Relaxed structures from a DFT study of OH on Se's site in free-standing monolayer GaSe

They can include metastable forms and reference structures, such as a clean host or a free molecule. Learned potentials proposed many of the starting structures, and made any amorphous part.

A slab (Ga72HOSe71, charge -2, net moment 1 μB), relaxed in r2SCAN+rVV10:
145
Lattice="22.5035 0 0 -11.2517 19.4886 0 0 0 21" pbc="T T F"
Se 18.665 2.144 7.914
Se -1.901 5.52 7.901
Se -0.07 2.183 7.985
Se 16.844 5.421 8.044
Se -3.776 8.704 8.044
Se 11.232 2.159 8.098
Se 14.968 2.17 8.085
Se 1.846 5.371 8.116
Se 9.336 5.406 8.123
Se 13.087 5.417 8.073
Se 7.472 8.645 8.143
Se 0 8.652 8.095
Se 11.217 8.664 8.108
Se 14.972 8.679 8.065
Se -5.638 11.934 8.073
Se -1.867 11.916 8.084
Se 1.887 11.9 8.119
Se 5.625 11.899 8.148
Se 9.359 11.914 8.133
Se 13.106 11.927 8.104
Se -7.502 15.175 8.095
Se -3.737 15.16 8.095
Se 0.016 15.156 8.11
Se 3.766 15.155 8.121
Se 7.52 15.173 8.148
Se 11.243 15.18 8.127
Se -5.619 18.408 8.143
Se -1.869 18.406 8.118
Se 1.881 18.402 8.104
Se 5.639 18.408 8.113
Se 3.749 2.144 8.152
Se 7.473 2.161 8.162
Se 5.589 5.377 8.18
Se 3.734 8.624 8.16
Se -9.348 18.44 8.178
Se 9.406 18.437 8.155
Ga 20.505 3.332 9.116
Ga 18.771 0.082 9.239
Ga 16.899 3.237 9.197
Ga 13.106 3.251 9.248
Ga -3.742 6.504 9.161
Ga 14.981 6.498 9.21
Ga -1.878 9.732 9.227
Ga 13.107 9.75 9.246
Ga 16.862 9.76 9.218
Ga -7.505 13.013 9.246
Ga -3.747 12.991 9.239
Ga 11.26 0 9.267
Ga 15.013 0.011 9.251
Ga 0.006 0.139 9.291
Ga 9.365 3.234 9.285
Ga -0.049 6.426 9.254
Ga 3.676 6.434 9.319
Ga 7.459 6.471 9.308
Ga 11.221 6.486 9.258
Ga 1.847 9.722 9.282
Ga 5.596 9.723 9.307
Ga 9.348 9.74 9.284
Ga 0.005 12.984 9.26
Ga 3.746 12.992 9.287
Ga 7.494 13.007 9.3
Ga 11.24 13.015 9.276
Ga -5.616 16.237 9.266
Ga -1.865 16.238 9.265
Ga 1.889 16.243 9.269
Ga -9.37 16.265 9.275
Ga 5.634 16.259 9.285
Ga 9.39 16.29 9.31
Ga -3.746 19.479 9.303
Ga 3.778 0.021 9.365
Ga 1.789 3.185 9.351
Ga 5.578 3.209 9.365
Ga -1.715 3.27 11.513
Ga 16.958 3.239 11.637
Ga 0.754 3.347 11.561
Ga 14.982 6.492 11.638
Ga 18.747 6.502 11.596
Ga 16.862 9.75 11.647
Ga 15.039 0.022 11.682
Ga 18.815 0.114 11.678
Ga 0.14 0.162 11.737
Ga 9.389 3.224 11.711
Ga 13.138 3.242 11.677
Ga -0.07 6.447 11.695
Ga 7.45 6.46 11.737
Ga 11.226 6.483 11.689
Ga -1.884 9.73 11.659
Ga 1.845 9.713 11.712
Ga 5.583 9.709 11.738
Ga 9.347 9.735 11.716
Ga 13.11 9.744 11.676
Ga -7.496 12.992 11.676
Ga -3.739 12.975 11.67
Ga 0.009 12.978 11.692
Ga 3.749 12.996 11.718
Ga 7.5 13.016 11.732
Ga 11.241 13.008 11.707
Ga -9.343 16.22 11.699
Ga -5.589 16.211 11.695
Ga -1.853 16.228 11.697
Ga 1.9 16.245 11.701
Ga 5.649 16.277 11.714
Ga 9.424 16.33 11.742
Ga -3.722 19.472 11.736
Ga 0.03 19.486 11.699
Ga 3.843 0.041 11.809
Ga 5.553 3.164 11.803
Ga 3.634 6.364 11.754
O 0.779 1.727 12.683
Se 15.037 2.194 12.807
Se 18.809 2.236 12.834
Se -1.983 5.425 12.802
Se 13.119 5.417 12.826
Se 16.862 5.429 12.759
Se -3.784 8.67 12.789
Se -0.042 8.662 12.847
Se 11.241 8.658 12.846
Se 14.989 8.659 12.81
Se -5.626 11.903 12.825
Se -1.875 11.895 12.831
Se 13.126 11.908 12.838
Se -3.717 15.118 12.847
Se 0.025 15.147 12.849
Se 1.915 18.413 12.849
Se 5.677 18.453 12.831
Se 9.454 18.535 12.848
Se 7.553 2.149 12.88
Se 11.282 2.16 12.859
Se 1.742 5.298 12.882
Se 5.586 5.383 12.899
Se 9.367 5.401 12.866
Se 3.704 8.604 12.868
Se 7.481 8.646 12.884
Se 1.875 11.9 12.862
Se 5.62 11.905 12.876
Se 9.373 11.908 12.872
Se -7.471 15.128 12.857
Se 3.772 15.169 12.867
Se 7.528 15.2 12.874
Se 11.269 15.164 12.875
Se -9.316 18.343 12.857
Se -5.546 18.321 12.891
Se -1.825 18.384 12.864
H 1.679 1.597 13.046
Se 3.913 2.043 13.099

A slab (Ga72HOSe71, charge +1), relaxed in HSE06:
145
Lattice="22.6561 0 0 -11.328 19.6207 0 0 0 21" pbc="T T F"
Se 0.003 2.178 7.866
Se 3.798 2.168 7.992
Se 7.559 2.178 8.04
Se 15.091 2.182 8.042
Se 18.839 2.174 7.978
Se 1.893 5.449 8.008
Se -1.903 5.489 7.977
Se 5.668 5.452 8.044
Se 16.97 5.463 8.032
Se -3.784 8.731 8.042
Se 0.004 8.73 8.026
Se -1.882 11.988 8.048
Se -7.546 15.256 8.041
Se -3.764 15.252 8.043
Se 11.329 15.257 8.044
Se -9.418 18.518 7.993
Se -5.64 18.517 8.016
Se -1.874 18.525 8.043
Se 1.893 18.527 8.048
Se 5.658 18.523 8.026
Se 9.444 18.527 8.009
Se 11.327 2.181 8.052
Se 9.436 5.452 8.058
Se 13.204 5.455 8.054
Se 3.78 8.712 8.06
Se 7.551 8.722 8.065
Se 11.321 8.725 8.064
Se 15.094 8.729 8.054
Se -5.665 11.992 8.052
Se 1.897 11.987 8.053
Se 5.67 11.987 8.07
Se 9.438 11.991 8.065
Se 13.212 11.993 8.058
Se 0.011 15.255 8.051
Se 3.783 15.255 8.053
Se 7.561 15.262 8.06
Ga -1.872 3.261 8.969
Ga 0.02 0.028 9.066
Ga 1.874 3.239 9.066
Ga 0.003 6.548 9.146
Ga -7.527 19.606 9.149
Ga 7.547 19.614 9.147
Ga 5.672 3.268 9.18
Ga 9.44 3.271 9.206
Ga 13.205 3.276 9.206
Ga 16.972 3.284 9.17
Ga 3.778 6.529 9.195
Ga 7.552 6.542 9.212
Ga 11.318 6.546 9.215
Ga 15.082 6.553 9.203
Ga 18.858 6.551 9.17
Ga -1.885 9.811 9.193
Ga 1.892 9.81 9.201
Ga 5.666 9.807 9.221
Ga 9.436 9.813 9.222
Ga 13.207 9.816 9.215
Ga 16.982 9.817 9.206
Ga -7.553 13.08 9.206
Ga -3.771 13.077 9.203
Ga 0.007 13.076 9.206
Ga 3.78 13.078 9.215
Ga 7.556 13.081 9.222
Ga 11.327 13.079 9.212
Ga -9.435 16.345 9.18
Ga -5.651 16.343 9.188
Ga -1.878 16.345 9.2
Ga 1.895 16.347 9.206
Ga 5.666 16.348 9.202
Ga 9.451 16.355 9.195
Ga -3.763 19.614 9.188
Ga 0.006 19.619 9.203
Ga 3.777 19.618 9.193
Ga 20.538 3.403 11.42
Ga 0.085 0.08 11.52
Ga 1.862 3.157 11.52
Ga 15.116 -0.001 11.65
Ga 18.893 0.005 11.599
Ga 5.66 3.269 11.638
Ga 16.959 3.298 11.632
Ga 0.002 6.527 11.599
Ga 18.84 6.555 11.632
Ga -1.881 9.8 11.649
Ga -5.651 16.343 11.644
Ga -9.441 16.355 11.638
Ga -7.517 19.601 11.605
Ga -3.763 19.613 11.644
Ga 9.435 3.27 11.664
Ga 13.208 3.277 11.663
Ga 3.759 6.488 11.653
Ga 7.545 6.539 11.67
Ga 11.316 6.545 11.673
Ga 15.079 6.555 11.661
Ga 1.888 9.797 11.658
Ga 5.658 9.796 11.679
Ga 9.434 9.814 11.679
Ga 13.206 9.819 11.673
Ga 16.982 9.814 11.663
Ga -7.554 13.086 11.664
Ga -3.769 13.074 11.659
Ga 0.009 13.072 11.663
Ga 3.781 13.078 11.671
Ga 7.562 13.094 11.679
Ga 11.326 13.087 11.67
Ga -1.878 16.345 11.657
Ga 1.9 16.348 11.663
Ga 5.676 16.358 11.658
Ga 9.477 16.392 11.654
Ga 0.009 19.619 11.659
O 0.281 2.018 12.168
Se 1.817 5.31 12.74
Se 9.526 18.663 12.74
Se 3.727 2.158 12.755
Se 7.532 2.172 12.802
Se 11.327 2.178 12.817
Se 15.12 2.183 12.807
Se 18.931 2.199 12.757
Se -1.879 5.397 12.756
Se 5.647 5.428 12.814
Se 9.429 5.445 12.824
Se 13.21 5.452 12.823
Se 16.983 5.456 12.806
Se -3.771 8.706 12.806
Se -0.001 8.675 12.796
Se 3.753 8.67 12.811
Se 7.546 8.713 12.833
Se 11.323 8.723 12.83
Se 15.099 8.725 12.823
Se -5.662 11.993 12.817
Se -1.882 11.973 12.811
Se 1.892 11.973 12.819
Se 5.667 11.989 12.826
Se 9.443 12 12.833
Se 13.215 12.002 12.825
Se -7.554 15.282 12.803
Se -3.77 15.256 12.809
Se 0.01 15.255 12.814
Se 3.793 15.266 12.819
Se 7.584 15.306 12.812
Se 11.339 15.287 12.815
Se -5.659 18.528 12.794
Se -1.881 18.528 12.809
Se 1.906 18.534 12.812
Se -9.446 18.585 12.755
Se 5.703 18.555 12.796
H 0.26 2.03 13.134

A slab (Ga72HOSe71, net moment 1 μB), relaxed in HSE06:
145
Lattice="22.6561 0 0 -11.328 19.6207 0 0 0 21" pbc="T T F"
Se -0.057 2.209 7.805
Se 18.814 2.153 7.78
Se -1.901 5.517 7.784
Se 3.767 2.17 7.899
Se 7.543 2.175 7.9
Se 11.312 2.176 7.897
Se 15.076 2.179 7.884
Se 1.875 5.427 7.922
Se 5.649 5.449 7.917
Se 9.422 5.451 7.911
Se 13.194 5.454 7.891
Se 16.972 5.458 7.868
Se -3.792 8.741 7.884
Se 0.002 8.723 7.902
Se 3.768 8.701 7.937
Se 7.539 8.72 7.927
Se 11.309 8.726 7.911
Se 15.087 8.73 7.891
Se -5.672 12 7.895
Se -1.885 11.989 7.903
Se 1.893 11.984 7.917
Se 5.663 11.986 7.938
Se 9.429 11.994 7.925
Se 13.203 11.998 7.908
Se -7.555 15.264 7.897
Se -3.77 15.254 7.901
Se 0.007 15.253 7.909
Se 3.781 15.253 7.916
Se 7.561 15.269 7.932
Se 11.319 15.266 7.911
Se -9.438 18.537 7.895
Se -5.653 18.52 7.889
Se -1.883 18.523 7.901
Se 1.887 18.523 7.901
Se 5.659 18.522 7.896
Se 9.451 18.546 7.916
Ga 20.661 3.328 8.934
Ga 15.102 0.003 9.046
Ga 18.868 0.028 9.026
Ga 0.007 0.074 9.001
Ga 1.822 3.22 9.007
Ga 13.2 3.272 9.045
Ga 16.987 3.267 9.007
Ga -0.034 6.531 9.032
Ga 15.09 6.544 9.034
Ga 18.875 6.542 9.008
Ga -1.896 9.805 9.048
Ga 16.978 9.818 9.044
Ga -5.659 16.344 9.048
Ga -9.443 16.354 9.047
Ga -7.539 19.608 9.042
Ga -3.771 19.613 9.05
Ga 5.656 3.264 9.052
Ga 9.431 3.266 9.055
Ga 3.756 6.516 9.083
Ga 7.538 6.537 9.072
Ga 11.315 6.542 9.057
Ga 1.879 9.806 9.073
Ga 5.652 9.802 9.088
Ga 9.428 9.812 9.075
Ga 13.204 9.814 9.056
Ga -3.777 13.074 9.053
Ga 0.002 13.073 9.064
Ga 3.772 13.079 9.079
Ga 7.55 13.088 9.085
Ga 11.321 13.087 9.068
Ga 15.099 13.084 9.052
Ga -1.883 16.344 9.056
Ga 1.892 16.347 9.063
Ga 5.661 16.355 9.069
Ga 9.448 16.372 9.076
Ga 0.003 19.618 9.053
Ga -1.892 3.279 11.4
Ga 11.34 -0.002 11.51
Ga 15.114 0.01 11.503
Ga 0.118 0.079 11.458
Ga 18.894 0.057 11.484
Ga 1.869 3.123 11.462
Ga 5.685 3.265 11.507
Ga 9.442 3.265 11.511
Ga 13.209 3.272 11.501
Ga 17 3.274 11.467
Ga -0.046 6.498 11.49
Ga 3.735 6.476 11.54
Ga 7.538 6.536 11.529
Ga 11.318 6.541 11.514
Ga 15.091 6.543 11.489
Ga 18.873 6.532 11.467
Ga -1.896 9.792 11.505
Ga 1.874 9.792 11.527
Ga 5.646 9.792 11.545
Ga 9.429 9.812 11.531
Ga 13.207 9.812 11.512
Ga 16.983 9.812 11.5
Ga -7.551 13.075 11.508
Ga -3.772 13.065 11.509
Ga 0.003 13.069 11.521
Ga 3.773 13.079 11.535
Ga 7.555 13.099 11.542
Ga 11.322 13.087 11.525
Ga -9.429 16.328 11.503
Ga -5.649 16.334 11.504
Ga -1.877 16.341 11.512
Ga 1.897 16.349 11.519
Ga 5.672 16.368 11.523
Ga 9.473 16.41 11.533
Ga -7.507 19.59 11.499
Ga -3.757 19.609 11.506
O 0.583 1.836 12.268
Se 3.8 2.153 12.644
Se 15.103 2.192 12.64
Se 18.883 2.218 12.631
Se 1.809 5.315 12.631
Se -1.928 5.433 12.635
Se 16.983 5.451 12.621
Se -3.793 8.713 12.642
Se -9.407 18.513 12.643
Se 9.516 18.659 12.625
Se 7.559 2.167 12.665
Se 11.328 2.178 12.663
Se 5.652 5.428 12.683
Se 9.432 5.444 12.669
Se 13.21 5.452 12.655
Se -0.013 8.68 12.655
Se 3.747 8.674 12.681
Se 7.544 8.713 12.689
Se 11.321 8.72 12.672
Se 15.096 8.719 12.654
Se -5.667 11.987 12.662
Se -1.887 11.972 12.663
Se 1.885 11.976 12.681
Se 5.662 11.989 12.686
Se 9.439 11.996 12.686
Se 13.214 11.994 12.666
Se -3.766 15.246 12.662
Se -7.541 15.254 12.661
Se 0.008 15.253 12.669
Se 3.786 15.267 12.679
Se 7.576 15.303 12.677
Se 11.338 15.275 12.678
Se -5.636 18.51 12.665
Se -1.873 18.523 12.663
Se 1.903 18.534 12.663
Se 5.692 18.558 12.651
H 0.724 1.754 13.22

A slab (Ga72HOSe71, net moment 1 μB), relaxed in HSE06:
145
Lattice="22.6561 0 0 -11.328 19.6207 0 0 0 21" pbc="T T F"
Se -0.061 2.215 7.809
Se 18.81 2.16 7.782
Se -1.905 5.521 7.782
Se 3.763 2.177 7.898
Se 7.538 2.182 7.896
Se 11.307 2.183 7.891
Se 15.071 2.185 7.88
Se 1.871 5.433 7.918
Se 5.645 5.456 7.912
Se 9.418 5.458 7.905
Se 13.19 5.461 7.885
Se 16.968 5.464 7.865
Se -3.797 8.746 7.88
Se -0.003 8.729 7.896
Se 3.764 8.708 7.93
Se 7.534 8.728 7.921
Se 11.305 8.734 7.905
Se 15.082 8.738 7.885
Se -5.677 12.007 7.891
Se -1.89 11.996 7.898
Se 1.888 11.991 7.912
Se 5.659 11.994 7.933
Se 9.425 12.003 7.921
Se 13.198 12.006 7.905
Se -7.56 15.272 7.896
Se -3.776 15.261 7.897
Se 0.001 15.26 7.904
Se 3.776 15.26 7.912
Se 7.557 15.278 7.93
Se 11.314 15.275 7.912
Se -9.443 18.544 7.898
Se -5.659 18.528 7.889
Se -1.889 18.53 7.897
Se 1.882 18.53 7.898
Se 5.655 18.529 7.896
Se 9.446 18.554 7.918
Ga 20.656 3.335 8.937
Ga 7.552 0 9.046
Ga 11.325 0.005 9.048
Ga 15.096 0.01 9.043
Ga 18.863 0.035 9.028
Ga 0.002 0.08 9.006
Ga 1.82 3.229 9.006
Ga 5.652 3.271 9.05
Ga 9.426 3.274 9.049
Ga 13.195 3.28 9.039
Ga 16.981 3.274 9.005
Ga -0.039 6.538 9.028
Ga 18.872 6.548 9.005
Ga 15.085 6.552 9.029
Ga -1.901 9.812 9.043
Ga 16.974 9.824 9.04
Ga -3.782 13.081 9.048
Ga 15.094 13.091 9.049
Ga -9.447 16.361 9.05
Ga -5.664 16.351 9.046
Ga -7.544 19.616 9.043
Ga 3.752 6.524 9.077
Ga 7.534 6.544 9.066
Ga 11.311 6.55 9.051
Ga 1.875 9.812 9.067
Ga 5.648 9.809 9.082
Ga 9.424 9.82 9.069
Ga 13.199 9.821 9.051
Ga -0.004 13.08 9.058
Ga 3.767 13.086 9.074
Ga 7.545 13.096 9.082
Ga 11.316 13.094 9.066
Ga -1.888 16.351 9.051
Ga 1.887 16.354 9.058
Ga 5.656 16.362 9.067
Ga 9.443 16.38 9.077
Ga 20.752 3.278 11.403
Ga 11.335 0.005 11.505
Ga 15.108 0.018 11.5
Ga 0.111 0.087 11.462
Ga 18.887 0.063 11.486
Ga 1.869 3.131 11.462
Ga 5.681 3.271 11.505
Ga 9.437 3.272 11.505
Ga 13.202 3.279 11.495
Ga 16.99 3.281 11.464
Ga -0.051 6.503 11.486
Ga 3.732 6.483 11.535
Ga 7.534 6.543 11.523
Ga 11.313 6.549 11.507
Ga 18.87 6.536 11.464
Ga 15.086 6.551 11.484
Ga -1.901 9.798 11.5
Ga 1.869 9.797 11.521
Ga 5.641 9.799 11.539
Ga 9.424 9.82 11.526
Ga 13.202 9.819 11.507
Ga 16.978 9.818 11.495
Ga -7.555 13.082 11.506
Ga -3.777 13.072 11.505
Ga -0.003 13.075 11.515
Ga 3.767 13.086 11.529
Ga 7.551 13.106 11.539
Ga 11.316 13.095 11.523
Ga -9.432 16.336 11.505
Ga -5.654 16.341 11.503
Ga -1.882 16.348 11.507
Ga 1.892 16.356 11.515
Ga 5.666 16.374 11.521
Ga 9.468 16.418 11.535
Ga -7.514 19.599 11.5
Ga -3.762 19.617 11.503
O 0.584 1.844 12.266
Se 3.799 2.161 12.645
Se 15.094 2.199 12.637
Se 18.87 2.224 12.633
Se 1.806 5.323 12.628
Se -1.931 5.436 12.633
Se 13.205 5.459 12.649
Se 16.977 5.459 12.617
Se -3.798 8.72 12.637
Se -0.018 8.686 12.649
Se 15.09 8.726 12.649
Se -9.412 18.521 12.645
Se 5.685 18.563 12.649
Se 9.509 18.666 12.628
Se 7.556 2.175 12.661
Se 11.322 2.185 12.658
Se 5.648 5.436 12.678
Se 9.428 5.451 12.663
Se 3.743 8.681 12.676
Se 7.539 8.72 12.683
Se 11.316 8.727 12.666
Se -5.671 11.993 12.658
Se -1.892 11.979 12.658
Se 1.88 11.982 12.675
Se 5.656 11.995 12.681
Se 9.434 12.002 12.683
Se 13.209 12.001 12.663
Se -7.545 15.26 12.661
Se -3.77 15.253 12.658
Se 0.003 15.259 12.664
Se 3.78 15.272 12.675
Se 7.57 15.31 12.676
Se 11.332 15.282 12.678
Se -5.64 18.517 12.663
Se -1.878 18.53 12.658
Se 1.896 18.54 12.658
H 0.719 1.765 13.218

A slab (Ga72HOSe71, charge -1), relaxed in HSE06:
145
Lattice="22.6561 0 0 -11.328 19.6207 0 0 0 21" pbc="T T F"
Se 18.818 2.162 8.041
Se -1.904 5.513 8.041
Se 11.309 2.176 8.139
Se 15.071 2.181 8.136
Se 13.19 5.459 8.133
Se 16.975 5.46 8.123
Se -3.793 8.749 8.136
Se 15.083 8.739 8.133
Se -5.67 12.009 8.139
Se -0.091 2.233 8.204
Se 3.76 2.168 8.184
Se 7.541 2.174 8.154
Se 1.865 5.407 8.227
Se 5.638 5.447 8.188
Se 9.415 5.455 8.161
Se 0.005 8.71 8.18
Se 3.765 8.694 8.207
Se 7.533 8.724 8.186
Se 11.304 8.735 8.158
Se -1.878 11.988 8.158
Se 1.898 11.981 8.179
Se 5.666 11.99 8.204
Se 9.428 12.005 8.186
Se 13.199 12.01 8.161
Se -7.553 15.273 8.154
Se -3.764 15.256 8.154
Se 0.014 15.252 8.165
Se 3.789 15.257 8.179
Se 7.57 15.283 8.207
Se 11.318 15.285 8.188
Se -5.653 18.524 8.162
Se -1.878 18.523 8.154
Se 1.895 18.524 8.158
Se 5.676 18.532 8.18
Se -9.437 18.552 8.185
Se 9.466 18.573 8.228
Ga 11.337 0.001 9.302
Ga 15.11 0.012 9.307
Ga 18.877 0.072 9.322
Ga 5.649 3.256 9.321
Ga 9.429 3.266 9.3
Ga 13.198 3.275 9.287
Ga 16.998 3.259 9.261
Ga -3.763 6.54 9.261
Ga -0.064 6.506 9.321
Ga 7.529 6.536 9.329
Ga 11.313 6.546 9.3
Ga 15.095 6.546 9.275
Ga -1.895 9.8 9.307
Ga 1.876 9.8 9.34
Ga 9.424 9.82 9.328
Ga 13.204 9.821 9.3
Ga 16.979 9.824 9.288
Ga -7.554 13.092 9.301
Ga -3.772 13.072 9.302
Ga 0.006 13.072 9.319
Ga 3.772 13.083 9.34
Ga 11.321 13.103 9.329
Ga -5.654 16.344 9.307
Ga -1.877 16.344 9.308
Ga -9.435 16.371 9.321
Ga 1.898 16.35 9.32
Ga 5.667 16.367 9.341
Ga -7.539 19.614 9.332
Ga -3.766 19.616 9.307
Ga 0.02 0.091 9.357
Ga 1.82 3.209 9.357
Ga 20.563 3.389 9.411
Ga 3.739 6.507 9.366
Ga 5.646 9.802 9.351
Ga 7.551 13.101 9.351
Ga 9.451 16.4 9.366
Ga 13.202 3.274 11.741
Ga 17.003 3.269 11.722
Ga -3.769 6.531 11.722
Ga 15.093 6.547 11.729
Ga 16.982 9.821 11.741
Ga 11.35 0.001 11.759
Ga 15.121 0.022 11.764
Ga 0.193 0.082 11.812
Ga 18.906 0.106 11.786
Ga 1.915 3.062 11.812
Ga 5.695 3.248 11.774
Ga 9.448 3.264 11.756
Ga -0.078 6.464 11.786
Ga 3.712 6.46 11.823
Ga 7.53 6.534 11.784
Ga 11.316 6.545 11.755
Ga -1.898 9.785 11.764
Ga 1.87 9.787 11.793
Ga 5.639 9.791 11.807
Ga 9.426 9.819 11.784
Ga 13.206 9.818 11.756
Ga -7.543 13.077 11.756
Ga -3.766 13.061 11.759
Ga 0.006 13.067 11.776
Ga 3.772 13.083 11.796
Ga 7.557 13.112 11.807
Ga 11.323 13.103 11.785
Ga -9.405 16.335 11.774
Ga -5.636 16.326 11.763
Ga -1.868 16.339 11.764
Ga 1.903 16.352 11.776
Ga 5.675 16.378 11.794
Ga 9.478 16.446 11.823
Ga -7.486 19.583 11.794
Ga -3.741 19.608 11.763
Ga -1.744 3.185 11.899
O 0.792 1.724 12.694
H -0.07 2.221 12.771
Se 7.587 2.165 12.92
Se 11.327 2.181 12.91
Se 15.074 2.204 12.888
Se 1.809 5.307 12.924
Se 5.657 5.424 12.943
Se 9.435 5.446 12.912
Se 13.204 5.459 12.892
Se 16.971 5.463 12.859
Se -3.811 8.734 12.888
Se -0.013 8.685 12.915
Se 3.748 8.676 12.948
Se 7.546 8.715 12.942
Se 11.321 8.725 12.914
Se 15.091 8.726 12.892
Se -5.665 11.991 12.91
Se -1.883 11.974 12.916
Se 1.887 11.979 12.941
Se 5.663 11.991 12.945
Se 9.442 11.999 12.942
Se 13.217 11.998 12.913
Se -7.521 15.238 12.921
Se -3.75 15.239 12.914
Se 0.014 15.252 12.922
Se 3.785 15.267 12.941
Se 7.576 15.307 12.949
Se 11.348 15.28 12.943
Se -5.598 18.493 12.929
Se -1.856 18.519 12.914
Se 1.905 18.535 12.916
Se 5.688 18.56 12.915
Se 9.524 18.672 12.924
Se 3.878 2.131 12.959
Se 18.795 2.229 12.959
Se -1.973 5.498 12.958
Se -9.347 18.468 12.959

A slab (Ga72HOSe71, charge +1), relaxed in rev-vdW-DF2:
145
Lattice="22.7553 0 0 -11.3777 19.7067 0 0 0 21" pbc="T T F"
Se 0 2.19 7.838
Se 3.815 2.185 8.025
Se 18.941 2.185 8.025
Se -1.903 5.496 8.025
Se 1.903 5.496 8.026
Se 0 8.779 8.049
Se -9.466 18.595 8.024
Se -5.671 18.601 8.048
Se 5.671 18.602 8.048
Se 9.466 18.595 8.024
Se 7.589 2.192 8.085
Se 11.378 2.193 8.098
Se 15.166 2.192 8.085
Se 5.7 5.481 8.073
Se 9.485 5.476 8.099
Se 13.271 5.476 8.099
Se 17.055 5.481 8.073
Se -3.796 8.761 8.085
Se 3.797 8.761 8.085
Se 7.588 8.76 8.1
Se 11.378 8.759 8.105
Se 15.167 8.761 8.099
Se -5.692 12.041 8.097
Se -1.898 12.047 8.084
Se 1.899 12.047 8.084
Se 5.692 12.041 8.098
Se 9.481 12.039 8.099
Se 13.274 12.039 8.099
Se -7.585 15.323 8.085
Se -3.79 15.323 8.084
Se 0 15.327 8.087
Se 3.79 15.323 8.084
Se 7.585 15.323 8.085
Se 11.378 15.314 8.073
Se -1.892 18.612 8.084
Se 1.892 18.612 8.084
Ga 0 0.045 9.065
Ga -1.856 3.262 9.066
Ga 1.858 3.262 9.067
Ga 5.693 3.293 9.243
Ga 17.063 3.293 9.242
Ga 0 6.592 9.203
Ga 3.802 6.569 9.243
Ga 18.953 6.568 9.242
Ga 9.487 16.415 9.242
Ga 13.269 16.414 9.242
Ga -7.565 19.695 9.202
Ga 7.565 19.695 9.201
Ga 11.378 0 9.271
Ga 9.483 3.287 9.277
Ga 13.273 3.288 9.277
Ga 7.592 6.573 9.275
Ga 11.378 6.571 9.285
Ga 15.163 6.573 9.274
Ga -1.894 9.858 9.256
Ga 1.895 9.858 9.256
Ga 5.692 9.853 9.278
Ga 9.483 9.852 9.285
Ga 13.272 9.852 9.285
Ga 17.063 9.853 9.277
Ga -3.792 13.138 9.271
Ga 0 13.139 9.267
Ga 3.792 13.138 9.271
Ga 7.587 13.135 9.277
Ga 11.378 13.129 9.274
Ga 15.169 13.135 9.277
Ga -5.683 16.421 9.255
Ga -1.895 16.422 9.266
Ga 1.895 16.422 9.266
Ga 5.683 16.421 9.255
Ga -3.789 19.703 9.255
Ga 3.789 19.703 9.255
Ga 0 0.052 11.531
Ga -1.85 3.258 11.532
Ga 1.846 3.255 11.533
Ga 7.579 -0.001 11.714
Ga 11.378 0.001 11.729
Ga 15.177 -0.001 11.713
Ga 5.663 3.298 11.703
Ga 9.472 3.286 11.736
Ga 13.283 3.286 11.736
Ga 17.091 3.298 11.702
Ga 3.79 6.54 11.703
Ga 18.964 6.541 11.702
Ga 0 6.579 11.656
Ga 7.586 6.569 11.734
Ga 11.377 6.569 11.744
Ga 15.169 6.57 11.734
Ga -5.686 9.845 11.736
Ga -1.891 9.848 11.714
Ga 1.892 9.848 11.715
Ga 5.685 9.844 11.737
Ga 9.481 9.853 11.744
Ga 13.274 9.853 11.744
Ga -7.591 13.145 11.736
Ga -3.793 13.138 11.729
Ga 0 13.136 11.725
Ga 3.793 13.138 11.729
Ga 7.591 13.145 11.737
Ga 11.378 13.136 11.734
Ga -5.691 16.429 11.714
Ga -1.898 16.423 11.725
Ga 1.898 16.423 11.725
Ga 5.691 16.429 11.714
Ga 9.506 16.437 11.702
Ga 13.251 16.438 11.702
Ga -7.575 19.702 11.655
Ga 7.576 19.701 11.655
O 0.004 2.189 12.179
Se 3.676 2.189 12.817
Se 19.079 2.189 12.817
Se -1.838 5.374 12.818
Se 1.837 5.373 12.818
Se -9.539 18.713 12.817
Se 9.539 18.713 12.818
Se 7.543 2.188 12.895
Se 11.378 2.189 12.912
Se 15.212 2.188 12.895
Se 5.671 5.464 12.904
Se 9.474 5.471 12.921
Se 13.281 5.472 12.92
Se 17.084 5.464 12.903
Se -3.771 8.723 12.895
Se 0 8.728 12.888
Se 3.77 8.723 12.896
Se 7.579 8.754 12.921
Se 11.378 8.759 12.925
Se 15.176 8.754 12.92
Se -5.688 12.044 12.912
Se -1.896 12.032 12.904
Se 1.896 12.032 12.904
Se 5.688 12.043 12.912
Se 9.483 12.05 12.921
Se 13.273 12.05 12.92
Se -3.801 15.333 12.903
Se 0 15.328 12.905
Se 3.802 15.334 12.903
Se 11.378 15.348 12.903
Se -7.605 15.365 12.895
Se 7.605 15.365 12.894
Se -5.715 18.627 12.887
Se -1.906 18.617 12.903
Se 1.906 18.617 12.903
Se 5.715 18.628 12.887
H 0.006 2.188 13.162
